Relaxed structures from a DFT study of CH2NH adsorbed on Mo(110)

They can include metastable forms and reference structures, such as a clean host or a free molecule. Learned potentials proposed many of the starting structures, and made any amorphous part.

A slab (CH3Mo64N), relaxed in rev-vdW-DF2 with the first 32 atoms held:
69
Lattice="10.9074 0 0 -3.6358 10.2836 0 0 0 22.5" pbc="T T F"
Mo 0 0 6
Mo 2.727 0 6
Mo 5.454 0 6
Mo 8.181 0 6
Mo -0.909 2.571 6
Mo 1.818 2.571 6
Mo 4.545 2.571 6
Mo 7.272 2.571 6
Mo -1.818 5.142 6
Mo 0.909 5.142 6
Mo 3.636 5.142 6
Mo 6.363 5.142 6
Mo -2.727 7.713 6
Mo 0 7.713 6
Mo 2.727 7.713 6
Mo 5.454 7.713 6
Mo 0.909 1.285 8.226
Mo 3.636 1.285 8.226
Mo 6.363 1.285 8.226
Mo 9.089 1.285 8.226
Mo 0 3.856 8.226
Mo 2.727 3.856 8.226
Mo 5.454 3.856 8.226
Mo 8.181 3.856 8.226
Mo -0.909 6.427 8.226
Mo 1.818 6.427 8.226
Mo 4.545 6.427 8.226
Mo 7.272 6.427 8.226
Mo -1.818 8.998 8.226
Mo 0.909 8.998 8.226
Mo 3.636 8.998 8.226
Mo 6.363 8.998 8.226
Mo 2.75 0.015 10.439
Mo 6.34 5.12 10.434
Mo -0.911 2.575 10.451
Mo 1.816 2.577 10.468
Mo 4.544 2.57 10.463
Mo 7.274 2.563 10.461
Mo 3.628 5.142 10.463
Mo 0.898 5.152 10.469
Mo 9.082 5.151 10.465
Mo 0 7.716 10.465
Mo 2.727 7.714 10.462
Mo 5.454 7.708 10.476
Mo 8.176 7.721 10.468
Mo -3.626 10.278 10.477
Mo 1.824 10.28 10.461
Mo 4.557 10.272 10.466
Mo 0.909 1.336 12.573
Mo 3.648 1.277 12.6
Mo 6.359 1.287 12.593
Mo 9.118 1.271 12.609
Mo 8.199 3.826 12.59
Mo -0.035 3.893 12.602
Mo 2.737 3.852 12.601
Mo 5.433 3.853 12.593
Mo 1.802 6.435 12.601
Mo 4.525 6.43 12.604
Mo 7.24 6.355 12.599
Mo -1.786 9.012 12.635
Mo 0.9 8.996 12.601
Mo 3.667 8.986 12.606
Mo -0.944 6.45 12.659
Mo 6.355 9.033 12.705
N 7.843 8.652 14.276
C -2.541 7.297 14.36
H 7.524 6.548 14.623
H -3.051 9.194 15.146
H -1.799 7.136 15.161

A slab (CH3Mo64N), relaxed in rev-vdW-DF2 with the first 32 atoms held:
69
Lattice="10.9074 0 0 -3.6358 10.2836 0 0 0 22.5" pbc="T T F"
Mo 0 0 6
Mo 2.727 0 6
Mo 5.454 0 6
Mo 8.181 0 6
Mo -0.909 2.571 6
Mo 1.818 2.571 6
Mo 4.545 2.571 6
Mo 7.272 2.571 6
Mo -1.818 5.142 6
Mo 0.909 5.142 6
Mo 3.636 5.142 6
Mo 6.363 5.142 6
Mo -2.727 7.713 6
Mo 0 7.713 6
Mo 2.727 7.713 6
Mo 5.454 7.713 6
Mo 0.909 1.285 8.226
Mo 3.636 1.285 8.226
Mo 6.363 1.285 8.226
Mo 9.089 1.285 8.226
Mo 0 3.856 8.226
Mo 2.727 3.856 8.226
Mo 5.454 3.856 8.226
Mo 8.181 3.856 8.226
Mo -0.909 6.427 8.226
Mo 1.818 6.427 8.226
Mo 4.545 6.427 8.226
Mo 7.272 6.427 8.226
Mo -1.818 8.998 8.226
Mo 0.909 8.998 8.226
Mo 3.636 8.998 8.226
Mo 6.363 8.998 8.226
Mo 1.812 2.544 10.439
Mo 5.467 7.741 10.434
Mo 0 0.001 10.463
Mo 5.453 -0.001 10.462
Mo 8.178 0.007 10.463
Mo 4.541 2.569 10.465
Mo 7.258 2.578 10.469
Mo 9.992 2.57 10.468
Mo 0.918 5.135 10.477
Mo 3.626 5.144 10.468
Mo 6.351 5.146 10.465
Mo 9.085 5.142 10.451
Mo -2.719 7.713 10.461
Mo 0.015 7.705 10.466
Mo 2.731 7.714 10.476
Mo -0.904 10.279 10.461
Mo 0.921 1.277 12.6
Mo 3.635 1.294 12.601
Mo 6.35 1.298 12.601
Mo 9.096 1.277 12.601
Mo -0.048 3.84 12.573
Mo 2.723 3.82 12.636
Mo 8.134 3.877 12.602
Mo -0.886 6.405 12.609
Mo 7.305 6.421 12.59
Mo 4.602 6.481 12.599
Mo -1.821 9.001 12.593
Mo 0.93 8.974 12.606
Mo 3.627 9.015 12.604
Mo 6.358 9.02 12.593
Mo 5.42 3.882 12.66
Mo 1.781 6.423 12.704
N 2.633 5.147 14.277
C 4.085 5.105 14.361
H 4.509 6.15 14.623
H 2.125 4.957 15.146
H 4.482 4.462 15.165

A slab (CH3Mo64N), relaxed in rev-vdW-DF2 with the first 32 atoms held:
69
Lattice="10.9074 0 0 -3.6358 10.2836 0 0 0 22.5" pbc="T T F"
Mo 0 0 6
Mo 2.727 0 6
Mo 5.454 0 6
Mo 8.181 0 6
Mo -0.909 2.571 6
Mo 1.818 2.571 6
Mo 4.545 2.571 6
Mo 7.272 2.571 6
Mo -1.818 5.142 6
Mo 0.909 5.142 6
Mo 3.636 5.142 6
Mo 6.363 5.142 6
Mo -2.727 7.713 6
Mo 0 7.713 6
Mo 2.727 7.713 6
Mo 5.454 7.713 6
Mo 0.909 1.285 8.226
Mo 3.636 1.285 8.226
Mo 6.363 1.285 8.226
Mo 9.089 1.285 8.226
Mo 0 3.856 8.226
Mo 2.727 3.856 8.226
Mo 5.454 3.856 8.226
Mo 8.181 3.856 8.226
Mo -0.909 6.427 8.226
Mo 1.818 6.427 8.226
Mo 4.545 6.427 8.226
Mo 7.272 6.427 8.226
Mo -1.818 8.998 8.226
Mo 0.909 8.998 8.226
Mo 3.636 8.998 8.226
Mo 6.363 8.998 8.226
Mo 2.72 0.006 10.448
Mo 5.45 0.003 10.474
Mo 8.182 0.002 10.465
Mo 1.815 2.569 10.454
Mo 4.544 2.573 10.459
Mo 7.268 2.572 10.472
Mo 9.998 2.556 10.454
Mo 3.633 5.149 10.456
Mo 6.356 5.146 10.451
Mo 9.082 5.131 10.458
Mo 0.895 5.154 10.48
Mo -2.714 7.706 10.474
Mo 0.011 7.712 10.475
Mo 2.741 7.715 10.456
Mo 5.458 7.714 10.46
Mo -3.634 10.279 10.458
Mo 0.918 1.282 12.605
Mo 3.63 1.296 12.606
Mo 6.373 1.282 12.604
Mo 9.094 1.283 12.597
Mo 0.032 3.846 12.611
Mo 2.745 3.847 12.593
Mo 5.445 3.862 12.607
Mo 8.125 3.869 12.576
Mo 4.53 6.431 12.607
Mo 7.269 6.429 12.6
Mo -1.834 9.028 12.605
Mo 3.641 8.991 12.603
Mo 6.351 9.008 12.604
Mo 0.896 9.051 12.559
Mo -0.936 6.444 12.723
Mo 1.861 6.371 12.678
N 0.509 6.4 14.353
C -0.288 5.236 14.511
H 0.323 4.278 14.639
H 0.409 7.113 15.081
H -1.052 5.269 15.299

A slab (CH3Mo64N), relaxed in rev-vdW-DF2 with the first 32 atoms held:
69
Lattice="10.9074 0 0 -3.6358 10.2836 0 0 0 22.5" pbc="T T F"
Mo 0 0 6
Mo 2.727 0 6
Mo 5.454 0 6
Mo 8.181 0 6
Mo -0.909 2.571 6
Mo 1.818 2.571 6
Mo 4.545 2.571 6
Mo 7.272 2.571 6
Mo -1.818 5.142 6
Mo 0.909 5.142 6
Mo 3.636 5.142 6
Mo 6.363 5.142 6
Mo -2.727 7.713 6
Mo 0 7.713 6
Mo 2.727 7.713 6
Mo 5.454 7.713 6
Mo 0.909 1.285 8.226
Mo 3.636 1.285 8.226
Mo 6.363 1.285 8.226
Mo 9.089 1.285 8.226
Mo 0 3.856 8.226
Mo 2.727 3.856 8.226
Mo 5.454 3.856 8.226
Mo 8.181 3.856 8.226
Mo -0.909 6.427 8.226
Mo 1.818 6.427 8.226
Mo 4.545 6.427 8.226
Mo 7.272 6.427 8.226
Mo -1.818 8.998 8.226
Mo 0.909 8.998 8.226
Mo 3.636 8.998 8.226
Mo 6.363 8.998 8.226
Mo 1.841 2.593 10.434
Mo 5.43 7.698 10.439
Mo 2.726 0.005 10.476
Mo 5.453 -0.001 10.462
Mo -0.901 2.562 10.465
Mo 4.552 2.571 10.463
Mo 7.283 2.56 10.469
Mo -1.816 5.138 10.451
Mo 0.907 5.149 10.461
Mo 3.637 5.143 10.463
Mo 6.364 5.136 10.468
Mo -0.012 7.724 10.466
Mo 2.721 7.716 10.461
Mo 8.171 7.719 10.477
Mo -3.631 10.276 10.468
Mo 4.544 10.28 10.465
Mo 3.656 1.283 12.604
Mo 6.379 1.277 12.6
Mo 0.941 1.36 12.6
Mo 8.216 3.82 12.602
Mo -0.018 3.887 12.59
Mo 2.749 3.86 12.593
Mo 5.444 3.861 12.601
Mo -0.937 6.442 12.609
Mo 1.821 6.425 12.593
Mo 4.533 6.436 12.599
Mo 7.272 6.377 12.573
Mo 0.879 9.01 12.606
Mo 3.644 9 12.601
Mo 6.33 8.983 12.635
Mo 9.126 1.263 12.66
Mo -1.81 8.963 12.703
N -3.295 9.344 14.275
C 10.724 0.413 14.361
H 0.659 1.162 14.624
H 7.605 8.8 15.143
H 9.984 0.573 15.164
